Relaxed surfaces of ZnTa2O6 (Pbcn)

Miller indices refer to the conventional cell with roughly a = 13.7 Å, b = 5.7 Å, c = 4.8 Å. A slab's termination, or an adsorbate's site, needn't be the most stable one. Unless it was free, the lattice is the bulk crystal's, which may come from another functional.

A (010) slab with O2H added as an adsorbate (HO98Ta32Zn16, net moment 1 μB), relaxed in r2SCAN with the first 48 atoms held:
147
Lattice="10.0686 0 0 0 14.1804 0 0 0 25.1727" pbc="T T F"
O 5.781 4.946 5.211
O 6.823 9.23 5.218
O 0.331 5.538 6.039
O 2.179 8.672 6.039
O 4.794 1.156 6.249
O 8.141 3.42 6.223
O 9.662 10.628 6.25
O 4.472 10.777 6.223
O 7.784 13.046 6.236
O 9.856 1.085 6.27
O 2.919 3.576 6.266
O 2.761 13.117 6.279
Ta 6.658 4.544 6.639
Ta 5.943 9.64 6.641
Zn 6.29 0.01 6.727
Zn 1.273 0.011 6.783
Ta 1.572 4.686 7.028
Ta 0.937 9.527 7.026
Zn 9.21 6.564 7.28
Zn 3.364 7.65 7.277
Ta 8.679 11.942 7.34
Ta 8.973 2.159 7.408
Ta 3.902 2.264 7.354
O 7.363 6.117 7.409
O 5.216 8.075 7.409
Ta 3.639 12.034 7.413
O 5.467 3.482 7.765
O 7.127 10.711 7.764
O 7.28 1.328 7.869
O 2.26 1.372 7.899
O 0.441 3.404 7.897
O 2.369 6.101 7.886
O 0.157 8.102 7.885
O 2.093 10.798 7.881
O 0.26 12.832 7.876
O 5.327 12.864 7.884
O 4.725 1.383 9.031
O 7.872 12.799 9.027
O 9.8 1.319 9.099
O 7.986 3.487 9.118
O 2.916 3.554 9.112
O 9.796 5.796 9.094
O 7.809 8.249 9.147
O 2.803 8.397 9.11
O 9.695 10.629 9.067
O 4.604 10.718 9.139
O 2.799 12.89 9.096
O 4.781 5.946 9.187
Zn 6.293 7.091 8.902
Ta 1.367 2.254 9.542
Ta 6.37 2.275 9.474
Zn 1.253 7.108 9.517
Ta 6.226 11.913 9.497
Ta 1.165 11.957 9.518
Ta 8.91 4.76 10.326
Ta 3.877 4.883 10.302
Ta 8.694 9.335 10.26
Zn 3.805 0.014 10.373
Zn 8.799 0.017 10.369
Ta 3.691 9.419 10.357
O 7.145 1.142 10.649
O 5.482 3.601 10.618
O 7.116 10.577 10.626
O 2.173 1.133 10.714
O 0.488 3.578 10.686
O 7.29 5.675 10.707
O 5.313 8.52 10.735
O 2.043 10.639 10.683
O 0.371 13.078 10.689
O 5.449 13.064 10.66
O 2.216 5.759 10.75
O 0.285 8.453 10.771
O 4.73 5.703 11.936
O 9.788 5.734 11.892
O 7.854 8.447 11.908
O 2.782 8.513 11.939
O 4.663 1.148 11.999
O 9.704 1.148 11.981
O 2.994 3.632 12.047
O 8.049 3.586 12.011
O 4.593 10.604 12.039
O 9.599 10.613 11.973
O 2.939 13.074 12.011
O 7.922 13.086 11.952
Zn 1.29 0.036 12.304
Zn 6.298 0.016 12.292
Ta 6.366 4.807 12.278
Ta 1.378 4.85 12.39
Ta 6.189 9.317 12.369
Ta 1.152 9.426 12.363
Zn 8.804 7.086 13.136
Ta 8.726 11.954 13.117
Ta 3.899 2.293 13.168
Ta 8.962 2.29 13.168
Ta 3.713 11.937 13.182
O 0.491 3.498 13.546
O 5.5 3.514 13.533
O 2.218 5.94 13.537
O 7.171 5.891 13.492
O 5.281 8.253 13.495
O 2.103 10.709 13.544
O 7.164 10.665 13.541
O 2.272 1.4 13.635
O 7.302 1.361 13.59
Zn 3.701 7.159 13.596
O 0.294 8.381 13.602
O 5.358 12.834 13.622
O 0.296 12.883 13.557
O 9.731 6.036 14.67
O 9.841 1.319 14.757
O 4.804 1.39 14.795
O 7.681 8.143 14.758
O 9.646 10.808 14.756
O 7.828 12.845 14.754
O 2.811 12.874 14.79
O 8.082 3.46 14.88
O 4.623 10.728 14.891
O 2.981 3.531 14.976
Ta 6.52 2.215 15.236
O 4.793 6.071 15.213
O 2.693 8.082 15.191
Ta 1.39 2.233 15.323
Zn 6.655 6.601 15.307
Ta 6.184 11.949 15.299
Ta 1.12 12.041 15.253
Zn 0.858 7.523 15.462
Ta 8.507 9.531 15.625
Zn 3.82 0.034 15.908
Zn 8.816 0.008 15.881
Ta 9.147 4.804 15.88
Ta 3.417 9.632 15.973
Ta 4.143 4.574 16.053
O 2.322 1.147 16.425
O 7.343 1.117 16.393
O 0.388 3.419 16.421
O 5.6 3.493 16.428
O 7.166 10.65 16.393
O 1.951 10.767 16.425
O 0.231 13.107 16.396
O 5.303 13.064 16.405
O 7.708 5.599 16.643
O 9.727 8.678 16.623
O 0.591 5.97 16.951
O 4.279 9.166 17.395
O 3.338 5.037 17.625
H 2.497 5.443 18.004
O 0.949 5.661 18.178

A (010) slab with O2H added as an adsorbate (HO98Ta32Zn16, net moment 1 μB), relaxed in r2SCAN with the first 48 atoms held:
147
Lattice="10.0686 0 0 0 14.1804 0 0 0 25.1727" pbc="T T F"
O 5.781 4.946 5.211
O 6.823 9.23 5.218
O 0.331 5.538 6.039
O 2.179 8.672 6.039
O 4.794 1.156 6.249
O 8.141 3.42 6.223
O 9.662 10.628 6.25
O 4.472 10.777 6.223
O 7.784 13.046 6.236
O 9.856 1.085 6.27
O 2.919 3.576 6.266
O 2.761 13.117 6.279
Ta 6.658 4.544 6.639
Ta 5.943 9.64 6.641
Zn 6.29 0.01 6.727
Zn 1.273 0.011 6.783
Ta 1.572 4.686 7.028
Ta 0.937 9.527 7.026
Zn 9.21 6.564 7.28
Zn 3.364 7.65 7.277
Ta 8.679 11.942 7.34
Ta 8.973 2.159 7.408
Ta 3.902 2.264 7.354
O 7.363 6.117 7.409
O 5.216 8.075 7.409
Ta 3.639 12.034 7.413
O 5.467 3.482 7.765
O 7.127 10.711 7.764
O 7.28 1.328 7.869
O 2.26 1.372 7.899
O 0.441 3.404 7.897
O 2.369 6.101 7.886
O 0.157 8.102 7.885
O 2.093 10.798 7.881
O 0.26 12.832 7.876
O 5.327 12.864 7.884
O 4.725 1.383 9.031
O 7.872 12.799 9.027
O 9.8 1.319 9.099
O 7.986 3.487 9.118
O 2.916 3.554 9.112
O 9.796 5.796 9.094
O 7.809 8.249 9.147
O 2.803 8.397 9.11
O 9.695 10.629 9.067
O 4.604 10.718 9.139
O 2.799 12.89 9.096
O 4.781 5.946 9.187
Zn 6.277 7.117 8.902
Ta 1.365 2.25 9.542
Ta 6.369 2.273 9.481
Zn 1.269 7.096 9.511
Ta 1.169 11.949 9.519
Ta 6.23 11.903 9.492
Ta 8.902 4.765 10.329
Ta 3.905 4.864 10.312
Ta 8.707 9.328 10.258
Ta 3.708 9.411 10.349
Zn 3.786 0.007 10.368
Zn 8.8 14.168 10.359
O 7.141 1.119 10.637
O 5.497 3.597 10.649
O 7.117 10.566 10.621
O 2.152 1.129 10.722
O 0.469 3.58 10.678
O 5.329 8.509 10.705
O 2.053 10.631 10.67
O 0.375 13.062 10.694
O 5.439 13.05 10.651
O 2.24 5.749 10.752
O 7.292 5.663 10.806
O 0.296 8.439 10.753
O 9.777 5.736 11.901
O 7.872 8.424 11.898
O 2.795 8.49 11.909
O 7.928 13.047 11.94
O 4.619 1.12 11.988
O 9.695 1.099 11.971
O 8.009 3.515 11.98
O 2.971 3.613 12.018
O 4.777 5.695 11.98
O 4.596 10.578 12.041
O 9.599 10.595 11.96
O 2.941 13.063 12
Zn 6.268 14.138 12.246
Ta 1.159 9.418 12.335
Zn 1.281 14.176 12.344
Ta 1.358 4.834 12.369
Ta 6.413 4.775 12.383
Ta 6.22 9.313 12.356
Ta 8.879 2.202 13.138
Ta 3.83 2.259 13.148
Ta 8.753 11.954 13.131
Zn 8.805 7.116 13.209
Ta 3.697 11.914 13.174
Zn 3.751 7.08 13.327
O 5.34 8.187 13.436
O 7.238 1.237 13.546
O 0.364 3.515 13.52
O 5.437 3.459 13.533
O 2.221 5.914 13.498
O 2.061 10.739 13.489
O 2.169 1.439 13.648
O 0.304 8.404 13.591
O 7.187 10.621 13.562
O 5.351 12.813 13.597
O 0.299 12.863 13.588
O 7.425 5.616 13.683
O 7.684 8.11 14.727
O 7.815 12.817 14.75
O 4.701 1.313 14.776
O 9.777 1.34 14.783
O 7.917 3.292 14.783
O 9.88 6.175 14.797
O 2.799 8.216 14.838
O 9.66 10.775 14.754
O 2.794 12.867 14.761
O 2.924 3.543 14.903
O 4.591 10.719 14.897
O 4.81 5.954 15.117
Ta 6.45 2.029 15.23
Ta 1.258 2.371 15.295
Ta 1.208 11.876 15.292
Ta 6.121 11.98 15.289
Ta 8.823 4.856 15.507
Zn 0.884 7.666 15.477
Ta 8.424 9.567 15.587
Zn 6.339 7.076 15.727
Zn 3.65 0.053 15.912
Zn 8.891 14.075 15.881
Ta 4.182 4.485 15.96
Ta 3.666 9.322 15.968
O 0.182 3.714 16.242
O 7.339 0.963 16.367
O 2.188 1.286 16.412
O 5.591 3.357 16.409
O 2.205 10.668 16.361
O 7.107 10.691 16.392
O 0.303 12.981 16.407
O 5.203 13.081 16.382
O 5.176 8.459 16.528
O 7.642 5.705 16.562
O 9.634 8.754 16.624
O 1.869 7.264 17.263
O 3.313 4.968 17.523
O 2.731 8.214 17.575
H 2.771 5.748 17.752

A (010) slab with O2H added as an adsorbate (HO98Ta32Zn16, net moment 1 μB), relaxed in r2SCAN with the first 48 atoms held:
147
Lattice="10.0686 0 0 0 14.1804 0 0 0 25.1727" pbc="T T F"
O 5.781 4.946 5.211
O 6.823 9.23 5.218
O 0.331 5.538 6.039
O 2.179 8.672 6.039
O 4.794 1.156 6.249
O 8.141 3.42 6.223
O 9.662 10.628 6.25
O 4.472 10.777 6.223
O 7.784 13.046 6.236
O 9.856 1.085 6.27
O 2.919 3.576 6.266
O 2.761 13.117 6.279
Ta 6.658 4.544 6.639
Ta 5.943 9.64 6.641
Zn 6.29 0.01 6.727
Zn 1.273 0.011 6.783
Ta 1.572 4.686 7.028
Ta 0.937 9.527 7.026
Zn 9.21 6.564 7.28
Zn 3.364 7.65 7.277
Ta 8.679 11.942 7.34
Ta 8.973 2.159 7.408
Ta 3.902 2.264 7.354
O 7.363 6.117 7.409
O 5.216 8.075 7.409
Ta 3.639 12.034 7.413
O 5.467 3.482 7.765
O 7.127 10.711 7.764
O 7.28 1.328 7.869
O 2.26 1.372 7.899
O 0.441 3.404 7.897
O 2.369 6.101 7.886
O 0.157 8.102 7.885
O 2.093 10.798 7.881
O 0.26 12.832 7.876
O 5.327 12.864 7.884
O 4.725 1.383 9.031
O 7.872 12.799 9.027
O 9.8 1.319 9.099
O 7.986 3.487 9.118
O 2.916 3.554 9.112
O 9.796 5.796 9.094
O 7.809 8.249 9.147
O 2.803 8.397 9.11
O 9.695 10.629 9.067
O 4.604 10.718 9.139
O 2.799 12.89 9.096
O 4.781 5.946 9.187
Zn 6.282 7.108 8.898
Ta 1.366 2.255 9.544
Ta 6.37 2.275 9.481
Zn 1.272 7.084 9.509
Ta 6.226 11.909 9.493
Ta 1.166 11.957 9.513
Ta 8.905 4.761 10.332
Ta 3.91 4.865 10.319
Ta 8.702 9.333 10.254
Ta 3.709 9.406 10.349
Zn 3.794 0.019 10.366
Zn 8.801 14.177 10.362
O 7.139 1.117 10.636
O 5.498 3.594 10.645
O 7.113 10.569 10.624
O 2.154 1.126 10.718
O 0.479 3.581 10.685
O 0.294 8.442 10.739
O 5.333 8.51 10.711
O 2.049 10.634 10.667
O 0.372 13.063 10.695
O 5.441 13.053 10.657
O 2.245 5.747 10.755
O 7.3 5.66 10.806
O 9.791 5.739 11.897
O 7.864 8.43 11.903
O 2.8 8.507 11.912
O 9.597 10.606 11.949
O 4.612 1.115 11.997
O 9.693 1.096 11.968
O 8.019 3.514 11.978
O 2.974 3.618 12.029
O 4.795 5.689 11.978
O 4.599 10.592 12.032
O 7.923 13.048 11.953
O 2.935 13.057 11.998
Zn 1.281 0.011 12.341
Ta 1.173 9.423 12.299
Zn 6.271 14.163 12.257
Ta 1.368 4.841 12.386
Ta 6.427 4.76 12.394
Ta 6.21 9.321 12.352
Ta 8.881 2.194 13.149
Ta 8.757 11.944 13.122
Ta 3.826 2.257 13.164
Zn 8.801 7.098 13.173
Ta 3.691 11.913 13.166
O 5.457 3.441 13.52
O 0.365 3.529 13.532
O 2.229 5.954 13.495
Zn 3.868 6.952 13.475
O 5.296 8.251 13.461
O 0.289 8.406 13.544
O 2.079 10.717 13.498
O 7.248 1.242 13.553
O 2.17 1.412 13.643
O 7.188 10.627 13.57
O 0.309 12.849 13.587
O 5.354 12.788 13.611
O 7.445 5.632 13.667
O 7.69 8.108 14.749
O 4.713 1.302 14.775
O 9.792 1.342 14.777
O 7.925 3.302 14.782
O 9.906 6.16 14.789
O 9.663 10.76 14.754
O 7.833 12.818 14.763
O 2.809 12.853 14.769
O 2.907 3.509 14.88
O 4.605 10.68 14.915
O 4.879 5.989 15.023
O 2.736 8.122 15.159
Ta 6.441 2.062 15.265
Ta 1.291 2.367 15.31
Zn 0.858 7.692 15.349
Ta 1.202 11.89 15.279
Ta 6.162 11.976 15.28
Ta 8.868 4.829 15.519
Ta 8.46 9.541 15.605
Zn 6.374 7.009 15.727
Zn 3.676 0.049 15.908
Ta 4.179 4.519 15.943
Zn 8.896 14.109 15.883
Ta 3.709 9.387 16.031
O 0.192 3.687 16.269
O 7.347 0.976 16.381
O 2.196 1.25 16.416
O 5.607 3.343 16.432
O 2.193 10.668 16.356
O 7.143 10.669 16.399
O 0.294 12.98 16.403
O 5.225 13.051 16.383
O 5.221 8.434 16.549
O 7.695 5.691 16.575
O 9.719 8.703 16.599
O 3.379 5.1 17.366
O 3.512 9.079 18.136
O 3.745 10.218 18.824
H 3.869 9.894 19.734
